Relaxed structures from a DFT study of Au on Ir's site at the top of the slip by 1/6[11-2] on (111) in Ir (Fm-3m)

They can include metastable forms and reference structures, such as a clean host or a free molecule. Learned potentials proposed many of the starting structures, and made any amorphous part.

A guest at one site (AuIr119), relaxed in r2SCAN with the slip held:
120
Lattice="8.1569 -4.7094 0 0 9.4187 0 -0.571 1.2401 22.2693" pbc="T T T"
Ir 5.439 -1.571 1.074
Ir 1.36 0.785 1.073
Ir 4.078 0.786 1.072
Ir 6.798 0.784 1.075
Ir 0.001 3.139 1.073
Ir 2.719 3.14 1.075
Ir 5.437 3.139 1.072
Ir 1.359 5.496 1.074
Ir 4.078 5.495 1.073
Ir 6.798 5.494 1.073
Ir -0.001 7.849 1.073
Ir 2.719 7.85 1.073
Ir 4.078 -0.786 3.288
Ir 6.794 -0.783 3.298
Ir 0 1.571 3.288
Ir 2.718 1.569 3.293
Ir 5.438 1.571 3.288
Ir 1.359 3.925 3.288
Ir 4.079 3.925 3.288
Ir 6.801 3.927 3.298
Ir -0.001 6.279 3.29
Ir 2.719 6.276 3.298
Ir 5.438 6.278 3.29
Ir 1.36 8.633 3.288
Ir 6.798 -2.357 5.512
Ir 2.72 0 5.511
Ir 5.44 0.001 5.511
Ir 1.359 2.356 5.512
Ir 4.08 2.355 5.51
Ir 6.796 2.351 5.509
Ir 0.003 4.708 5.511
Ir 2.721 4.709 5.512
Ir 5.435 4.711 5.51
Ir 1.358 7.065 5.512
Ir 4.079 7.068 5.511
Ir -0.004 9.416 5.504
Ir 5.44 -1.569 7.726
Ir 1.337 0.772 7.682
Ir 4.095 0.774 7.702
Ir 6.801 0.784 7.725
Ir 0.009 3.135 7.738
Ir 5.429 3.135 7.735
Ir 2.717 3.16 7.701
Ir 1.362 5.496 7.726
Ir 4.081 5.497 7.724
Ir 6.797 5.491 7.725
Ir -0.002 7.85 7.725
Ir 2.719 7.858 7.738
Ir 4.096 -0.835 9.939
Ir 6.791 -0.783 9.938
Ir -0.034 1.571 9.934
Ir 5.478 1.568 9.943
Ir 6.796 3.923 9.934
Ir 1.325 3.964 9.939
Ir 4.097 3.96 9.943
Ir 0.001 6.28 9.933
Ir 2.717 6.271 9.937
Ir 5.44 6.281 9.933
Ir 1.345 8.604 9.935
Au 2.734 1.579 9.982
Ir 4.87 -1.904 12.269
Ir 7.591 -1.898 12.26
Ir 3.523 0.428 12.319
Ir 0.792 0.458 12.254
Ir 6.224 0.456 12.266
Ir 2.133 2.837 12.319
Ir 4.858 2.805 12.26
Ir 7.585 2.81 12.261
Ir 0.786 5.168 12.27
Ir 3.507 5.163 12.265
Ir 6.227 5.163 12.261
Ir 2.151 7.523 12.261
Ir 7.584 -3.47 14.467
Ir 3.509 -1.117 14.477
Ir 6.228 -1.118 14.472
Ir 2.146 1.238 14.47
Ir 4.873 1.242 14.479
Ir 7.583 1.241 14.472
Ir 0.788 3.597 14.479
Ir 3.511 3.597 14.48
Ir 6.226 3.595 14.469
Ir 4.866 5.946 14.472
Ir 2.146 5.953 14.471
Ir 0.786 8.305 14.467
Ir 6.227 -2.686 16.687
Ir 2.147 -0.331 16.687
Ir 4.868 -0.33 16.689
Ir 7.587 -0.33 16.684
Ir 0.787 2.025 16.689
Ir 3.507 2.025 16.689
Ir 6.227 2.026 16.69
Ir 2.148 4.38 16.69
Ir 4.868 4.38 16.689
Ir 7.585 4.379 16.685
Ir 0.788 6.735 16.686
Ir 3.507 6.736 16.685
Ir 4.867 -1.9 18.905
Ir 7.585 -1.899 18.906
Ir 0.789 0.455 18.905
Ir 3.508 0.454 18.907
Ir 6.225 0.456 18.911
Ir 2.148 2.81 18.909
Ir 4.868 2.81 18.905
Ir 7.587 2.81 18.907
Ir 0.788 5.165 18.906
Ir 3.508 5.163 18.909
Ir 6.227 5.165 18.909
Ir 2.148 7.519 18.908
Ir 7.586 -3.469 21.125
Ir 3.508 -1.115 21.125
Ir 6.227 -1.115 21.124
Ir 2.147 1.24 21.123
Ir 4.866 1.24 21.127
Ir 7.586 1.241 21.125
Ir 0.789 3.595 21.123
Ir 3.507 3.594 21.123
Ir 6.226 3.595 21.125
Ir 2.148 5.949 21.125
Ir 4.867 5.95 21.126
Ir 0.789 8.304 21.125

A guest at one site (AuIr119), relaxed in r2SCAN with the slip held:
120
Lattice="8.1569 -4.7094 0 0 9.4187 0 -0.571 1.2401 22.2693" pbc="T T T"
Ir 5.435 -1.568 1.078
Ir 1.359 0.785 1.072
Ir 4.079 0.786 1.068
Ir 6.798 0.785 1.073
Ir 0 3.14 1.069
Ir 2.72 3.14 1.069
Ir 5.441 3.141 1.079
Ir 1.359 5.491 1.078
Ir 4.079 5.495 1.072
Ir 6.796 5.494 1.069
Ir 0 7.848 1.069
Ir 2.719 7.847 1.069
Ir 4.079 -0.784 3.291
Ir 6.799 -0.784 3.291
Ir -0.002 1.571 3.286
Ir 2.72 1.57 3.287
Ir 5.437 1.569 3.292
Ir 1.36 3.924 3.291
Ir 4.077 3.925 3.293
Ir 6.797 3.924 3.292
Ir -0.001 6.28 3.29
Ir 2.72 6.28 3.291
Ir 5.438 6.278 3.29
Ir 1.36 8.632 3.285
Ir 6.806 -2.358 5.52
Ir 2.742 -0.013 5.476
Ir 5.438 -0.004 5.513
Ir 1.36 2.382 5.475
Ir 4.07 2.35 5.522
Ir 6.797 2.353 5.513
Ir 0.001 4.712 5.513
Ir 2.717 4.712 5.513
Ir 5.437 4.709 5.513
Ir 1.361 7.072 5.519
Ir 4.082 7.065 5.513
Ir -0.026 9.404 5.471
Ir 5.441 -1.57 7.736
Au 1.349 0.779 7.72
Ir 4.119 0.787 7.736
Ir 6.798 0.783 7.731
Ir 5.439 3.14 7.734
Ir -0.013 3.174 7.735
Ir 2.741 3.173 7.736
Ir 1.361 5.497 7.736
Ir 4.078 5.496 7.73
Ir 6.753 5.494 7.731
Ir -0.022 7.811 7.732
Ir 2.742 7.82 7.737
Ir 4.07 -0.776 9.937
Ir 6.797 -0.788 9.945
Ir 5.442 1.574 9.942
Ir 1.364 3.913 9.937
Ir 4.085 3.927 9.942
Ir 6.804 3.928 9.928
Ir -0.005 6.275 9.942
Ir 2.715 6.28 9.945
Ir 5.432 6.278 9.94
Ir -0.015 1.583 9.983
Ir 2.729 1.576 9.986
Ir 1.366 8.615 9.984
Ir 4.868 -1.898 12.264
Ir 7.583 -1.901 12.27
Ir 3.511 0.449 12.275
Ir 0.795 0.46 12.27
Ir 6.224 0.458 12.266
Ir 2.145 2.814 12.276
Ir 4.863 2.809 12.264
Ir 7.587 2.81 12.26
Ir 0.79 5.164 12.265
Ir 3.508 5.161 12.266
Ir 6.227 5.165 12.259
Ir 2.145 7.518 12.269
Ir 7.584 -3.47 14.473
Ir 3.507 -1.116 14.47
Ir 6.226 -1.114 14.469
Ir 2.149 1.241 14.475
Ir 4.868 1.24 14.471
Ir 7.586 1.24 14.467
Ir 0.787 3.595 14.47
Ir 3.508 3.596 14.471
Ir 6.226 3.595 14.467
Ir 2.149 5.95 14.47
Ir 4.868 5.95 14.467
Ir 0.787 8.303 14.472
Ir 6.226 -2.684 16.684
Ir 2.149 -0.33 16.685
Ir 4.866 -0.329 16.688
Ir 7.586 -0.328 16.684
Ir 0.789 2.025 16.688
Ir 3.509 2.026 16.684
Ir 6.227 2.024 16.684
Ir 2.148 4.378 16.687
Ir 4.867 4.38 16.685
Ir 7.585 4.379 16.683
Ir 0.788 6.734 16.686
Ir 3.508 6.734 16.684
Ir 4.867 -1.9 18.905
Ir 7.587 -1.899 18.903
Ir 0.788 0.455 18.904
Ir 3.507 0.455 18.906
Ir 6.226 0.456 18.907
Ir 2.147 2.81 18.903
Ir 4.867 2.81 18.906
Ir 7.586 2.81 18.905
Ir 0.788 5.165 18.905
Ir 3.508 5.165 18.906
Ir 6.226 5.165 18.905
Ir 2.148 7.519 18.905
Ir 7.586 -3.469 21.123
Ir 3.508 -1.115 21.124
Ir 6.228 -1.115 21.121
Ir 2.148 1.241 21.122
Ir 4.868 1.24 21.124
Ir 7.587 1.241 21.124
Ir 0.788 3.595 21.123
Ir 3.506 3.594 21.121
Ir 6.225 3.595 21.123
Ir 2.148 5.95 21.124
Ir 4.867 5.949 21.124
Ir 0.788 8.305 21.121

A guest at one site (AuIr119), relaxed in r2SCAN with the slip held:
120
Lattice="8.1569 -4.7094 0 0 9.4187 0 -0.571 1.2401 22.2693" pbc="T T T"
Ir 5.439 -1.571 1.072
Ir 1.36 0.783 1.066
Ir 4.079 0.784 1.071
Ir 6.8 0.785 1.071
Ir -0.002 3.141 1.067
Ir 2.72 3.14 1.068
Ir 5.437 3.138 1.071
Ir 1.36 5.494 1.071
Ir 4.076 5.494 1.071
Ir 6.798 5.494 1.072
Ir -0.001 7.85 1.072
Ir 2.72 7.851 1.071
Ir 4.081 -0.785 3.291
Ir 6.805 -0.789 3.298
Ir -0.021 1.558 3.255
Ir 2.741 1.558 3.254
Ir 5.439 1.567 3.291
Ir 4.072 3.92 3.299
Ir 6.794 3.925 3.291
Ir 1.36 3.951 3.254
Ir 0.001 6.282 3.292
Ir 2.718 6.281 3.291
Ir 5.437 6.276 3.291
Ir 1.359 8.641 3.299
Ir 6.758 -2.354 5.518
Ir 2.74 -0.036 5.516
Ir 5.438 0 5.518
Au 1.359 2.354 5.515
Ir 4.118 2.354 5.517
Ir 6.797 2.355 5.518
Ir -0.022 4.745 5.516
Ir 2.738 4.744 5.517
Ir 5.438 4.709 5.517
Ir 1.359 7.064 5.518
Ir 4.08 7.064 5.518
Ir -0.019 9.385 5.518
Ir 5.437 -1.566 7.739
Ir 4.071 0.787 7.73
Ir 6.794 0.785 7.738
Ir 5.439 3.142 7.738
Ir 1.358 5.487 7.73
Ir 4.08 5.494 7.738
Ir 6.804 5.498 7.731
Ir 0.002 7.847 7.739
Ir 2.718 7.846 7.738
Ir 1.358 0.761 7.774
Ir -0.021 3.151 7.774
Ir 2.743 3.153 7.774
Ir 4.077 -0.786 9.943
Ir 6.8 -0.782 9.942
Ir -0.004 1.567 9.949
Ir 5.438 1.571 9.942
Ir 4.076 3.924 9.94
Ir 6.798 3.925 9.943
Ir -0.001 6.279 9.943
Ir 2.721 6.278 9.941
Ir 5.439 6.28 9.943
Ir 1.363 8.635 9.942
Ir 2.721 1.566 9.95
Ir 1.357 3.926 9.95
Ir 4.867 -1.9 12.265
Ir 7.584 -1.898 12.27
Ir 0.789 0.453 12.269
Ir 3.508 0.456 12.267
Ir 6.227 0.453 12.259
Ir 2.146 2.81 12.268
Ir 4.869 2.811 12.264
Ir 7.585 2.81 12.265
Ir 0.79 5.164 12.268
Ir 3.508 5.165 12.263
Ir 6.227 5.165 12.263
Ir 2.147 7.521 12.259
Ir 7.585 -3.47 14.467
Ir 3.507 -1.115 14.466
Ir 6.225 -1.114 14.468
Ir 2.149 1.24 14.469
Ir 4.867 1.241 14.469
Ir 7.586 1.24 14.466
Ir 0.789 3.596 14.472
Ir 3.509 3.595 14.466
Ir 6.226 3.594 14.467
Ir 2.149 5.949 14.468
Ir 4.865 5.95 14.469
Ir 0.789 8.304 14.469
Ir 6.226 -2.684 16.683
Ir 2.148 -0.33 16.684
Ir 4.867 -0.33 16.684
Ir 7.587 -0.33 16.681
Ir 0.788 2.024 16.682
Ir 3.507 2.025 16.684
Ir 6.227 2.025 16.684
Ir 2.148 4.38 16.682
Ir 4.867 4.379 16.684
Ir 7.586 4.379 16.683
Ir 0.788 6.735 16.683
Ir 3.508 6.735 16.684
Ir 4.866 -1.9 18.904
Ir 7.586 -1.9 18.903
Ir 0.789 0.457 18.901
Ir 3.508 0.455 18.904
Ir 6.228 0.455 18.901
Ir 2.149 2.81 18.902
Ir 4.868 2.81 18.904
Ir 7.586 2.811 18.904
Ir 0.788 5.165 18.904
Ir 3.506 5.164 18.902
Ir 6.226 5.164 18.903
Ir 2.148 7.52 18.903
Ir 7.585 -3.47 21.118
Ir 3.508 -1.115 21.121
Ir 6.226 -1.114 21.118
Ir 2.148 1.239 21.118
Ir 4.864 1.242 21.128
Ir 7.585 1.24 21.118
Ir 0.788 3.595 21.121
Ir 3.509 3.596 21.118
Ir 6.227 3.595 21.122
Ir 2.149 5.95 21.119
Ir 4.87 5.951 21.127
Ir 0.788 8.301 21.128

A guest at one site (AuIr119), relaxed in r2SCAN with the slip held:
120
Lattice="8.1569 -4.7094 0 0 9.4187 0 -0.571 1.2401 22.2693" pbc="T T T"
Ir 1.339 0.772 1.035
Ir 4.099 0.773 1.035
Ir 2.719 3.165 1.034
Ir 5.441 -1.569 1.071
Ir 6.799 0.782 1.071
Ir 0.008 3.135 1.079
Ir 5.43 3.135 1.079
Ir 1.361 5.497 1.071
Ir 4.077 5.496 1.071
Ir 6.796 5.492 1.071
Ir -0.003 7.849 1.071
Ir 2.719 7.857 1.079
Ir 4.099 -0.821 3.296
Ir 6.797 -0.785 3.295
Ir -0.041 1.57 3.295
Au 2.72 1.571 3.298
Ir 5.48 1.57 3.295
Ir 6.798 3.925 3.295
Ir 1.338 3.96 3.295
Ir 4.099 3.96 3.295
Ir -0.001 6.279 3.295
Ir 2.719 6.279 3.295
Ir 5.438 6.279 3.295
Ir 1.339 8.599 3.295
Ir 6.797 -2.352 5.521
Ir 5.43 0.005 5.514
Ir 6.799 2.357 5.522
Ir -0.004 4.709 5.521
Ir 2.719 4.701 5.514
Ir 5.441 4.71 5.522
Ir 1.361 7.063 5.521
Ir 4.077 7.061 5.521
Ir 0.007 9.423 5.514
Ir 2.719 -0.027 5.559
Ir 1.338 2.367 5.559
Ir 4.099 2.367 5.559
Ir 5.435 -1.571 7.737
Ir 1.359 0.785 7.742
Ir 4.081 0.784 7.742
Ir 6.796 0.787 7.738
Ir -0.002 3.141 7.739
Ir 2.719 3.141 7.742
Ir 5.44 3.141 7.739
Ir 1.358 5.493 7.737
Ir 4.079 5.492 7.738
Ir 6.798 5.496 7.738
Ir 0.002 7.848 7.738
Ir 2.719 7.848 7.739
Ir 4.079 -0.786 9.945
Ir 6.797 -0.788 9.936
Ir -0.001 1.57 9.944
Ir 2.719 1.57 9.942
Ir 5.439 1.571 9.945
Ir 1.359 3.925 9.945
Ir 4.079 3.924 9.946
Ir 6.799 3.926 9.936
Ir 0.001 6.278 9.942
Ir 2.716 6.28 9.936
Ir 5.438 6.28 9.942
Ir 1.359 8.633 9.945
Ir 4.867 -1.9 12.263
Ir 7.586 -1.899 12.262
Ir 0.788 0.455 12.263
Ir 3.508 0.455 12.263
Ir 6.227 0.457 12.265
Ir 2.148 2.809 12.266
Ir 4.868 2.81 12.262
Ir 7.585 2.809 12.261
Ir 0.787 5.166 12.263
Ir 3.51 5.165 12.264
Ir 6.225 5.164 12.263
Ir 2.148 7.519 12.264
Ir 7.585 -3.469 14.466
Ir 3.507 -1.115 14.467
Ir 6.227 -1.115 14.466
Ir 2.148 1.24 14.465
Ir 4.867 1.24 14.467
Ir 7.586 1.241 14.469
Ir 0.79 3.595 14.464
Ir 3.506 3.595 14.464
Ir 6.226 3.594 14.467
Ir 2.148 5.949 14.466
Ir 4.868 5.95 14.469
Ir 0.788 8.304 14.466
Ir 6.226 -2.685 16.682
Ir 2.148 -0.328 16.679
Ir 4.867 -0.33 16.682
Ir 7.587 -0.331 16.679
Ir 0.788 2.025 16.681
Ir 3.507 2.025 16.68
Ir 6.227 2.025 16.682
Ir 2.148 4.38 16.681
Ir 4.866 4.379 16.68
Ir 7.585 4.38 16.681
Ir 0.789 6.735 16.682
Ir 3.507 6.735 16.681
Ir 4.867 -1.9 18.901
Ir 7.585 -1.899 18.899
Ir 0.788 0.454 18.898
Ir 3.507 0.454 18.898
Ir 6.224 0.457 18.908
Ir 2.148 2.81 18.901
Ir 4.868 2.81 18.898
Ir 7.586 2.809 18.902
Ir 0.788 5.164 18.898
Ir 3.508 5.165 18.898
Ir 6.229 5.166 18.907
Ir 2.148 7.517 18.908
Ir 7.585 -3.47 21.12
Ir 3.509 -1.113 21.121
Ir 6.227 -1.117 21.121
Ir 2.148 1.239 21.116
Ir 4.867 1.24 21.12
Ir 7.588 1.241 21.121
Ir 0.787 3.596 21.116
Ir 3.509 3.596 21.116
Ir 6.225 3.593 21.12
Ir 2.148 5.949 21.12
Ir 4.865 5.95 21.121
Ir 0.787 8.306 21.121

A guest at one site (AuIr119), relaxed in r2SCAN with the slip held:
120
Lattice="8.1569 -4.7094 0 0 9.4187 0 -0.571 1.2401 22.2693" pbc="T T T"
Ir 5.438 -1.57 1.076
Au 1.36 0.785 1.075
Ir 4.119 0.785 1.075
Ir 6.797 0.785 1.075
Ir 5.438 3.14 1.076
Ir -0.021 3.175 1.076
Ir 2.739 3.174 1.075
Ir 1.36 5.494 1.076
Ir 4.078 5.494 1.075
Ir 6.756 5.495 1.076
Ir -0.02 7.815 1.076
Ir 2.74 7.813 1.076
Ir 4.07 -0.781 3.292
Ir 6.794 -0.785 3.3
Ir -0.021 1.582 3.337
Ir 2.742 1.583 3.337
Ir 5.439 1.572 3.3
Ir 1.359 3.916 3.292
Ir 4.081 3.925 3.3
Ir 6.805 3.929 3.292
Ir 0.001 6.277 3.299
Ir 2.718 6.276 3.3
Ir 5.437 6.282 3.299
Ir 1.359 8.609 3.337
Ir 6.796 -2.355 5.522
Ir 2.721 -0.001 5.525
Ir 5.438 0.002 5.521
Ir 1.36 2.356 5.525
Ir 4.079 2.355 5.522
Ir 6.799 2.354 5.521
Ir -0.001 4.708 5.521
Ir 2.72 4.708 5.521
Ir 5.439 4.711 5.521
Ir 1.359 7.064 5.521
Ir 4.076 7.064 5.521
Ir -0.001 9.418 5.526
Ir 5.441 -1.571 7.732
Ir 1.36 0.785 7.737
Ir 4.079 0.784 7.741
Ir 6.797 0.785 7.737
Ir 0 3.14 7.739
Ir 2.719 3.141 7.741
Ir 5.434 3.137 7.731
Ir 1.36 5.498 7.732
Ir 4.078 5.494 7.737
Ir 6.797 5.494 7.741
Ir -0.001 7.848 7.74
Ir 2.719 7.849 7.74
Ir 4.076 -0.785 9.943
Ir 6.796 -0.785 9.939
Ir 0.002 1.57 9.942
Ir 2.72 1.57 9.939
Ir 5.438 1.571 9.94
Ir 1.359 3.923 9.942
Ir 4.079 3.925 9.941
Ir 6.799 3.925 9.942
Ir 0 6.278 9.941
Ir 2.719 6.278 9.939
Ir 5.437 6.279 9.94
Ir 1.359 8.634 9.94
Ir 4.867 -1.899 12.261
Ir 7.586 -1.901 12.26
Ir 0.787 0.455 12.26
Ir 3.507 0.456 12.264
Ir 6.227 0.456 12.261
Ir 2.149 2.81 12.26
Ir 4.867 2.809 12.262
Ir 7.586 2.81 12.262
Ir 0.788 5.164 12.261
Ir 3.507 5.165 12.261
Ir 6.226 5.165 12.262
Ir 2.148 7.52 12.261
Ir 7.585 -3.469 14.464
Ir 3.508 -1.115 14.465
Ir 6.227 -1.115 14.463
Ir 2.148 1.241 14.464
Ir 4.868 1.24 14.465
Ir 7.586 1.241 14.465
Ir 0.788 3.594 14.464
Ir 3.507 3.595 14.463
Ir 6.226 3.595 14.465
Ir 4.866 5.949 14.465
Ir 2.148 5.95 14.465
Ir 0.789 8.305 14.463
Ir 6.226 -2.684 16.677
Ir 2.148 -0.331 16.677
Ir 4.864 -0.328 16.686
Ir 7.585 -0.329 16.676
Ir 0.788 2.025 16.68
Ir 3.509 2.026 16.676
Ir 6.226 2.025 16.68
Ir 2.149 4.38 16.677
Ir 4.869 4.382 16.686
Ir 7.585 4.379 16.677
Ir 0.789 6.732 16.686
Ir 3.507 6.734 16.679
Ir 4.868 -1.902 18.901
Ir 7.584 -1.898 18.896
Ir 0.789 0.454 18.896
Ir 3.508 0.455 18.9
Ir 6.229 0.456 18.901
Ir 2.149 2.81 18.896
Ir 4.866 2.808 18.901
Ir 7.585 2.812 18.901
Ir 0.788 5.164 18.9
Ir 3.505 5.165 18.901
Ir 6.226 5.164 18.9
Ir 2.149 7.521 18.901
Ir 7.564 -3.482 21.083
Ir 3.51 -1.115 21.12
Ir 6.235 -1.119 21.128
Ir 2.169 1.229 21.084
Ir 4.869 1.238 21.12
Ir 7.587 1.243 21.12
Ir 0.789 3.62 21.084
Ir 3.5 3.591 21.128
Ir 6.224 3.595 21.12
Ir 4.865 5.947 21.12
Ir 2.147 5.952 21.12
Ir 0.789 8.313 21.128
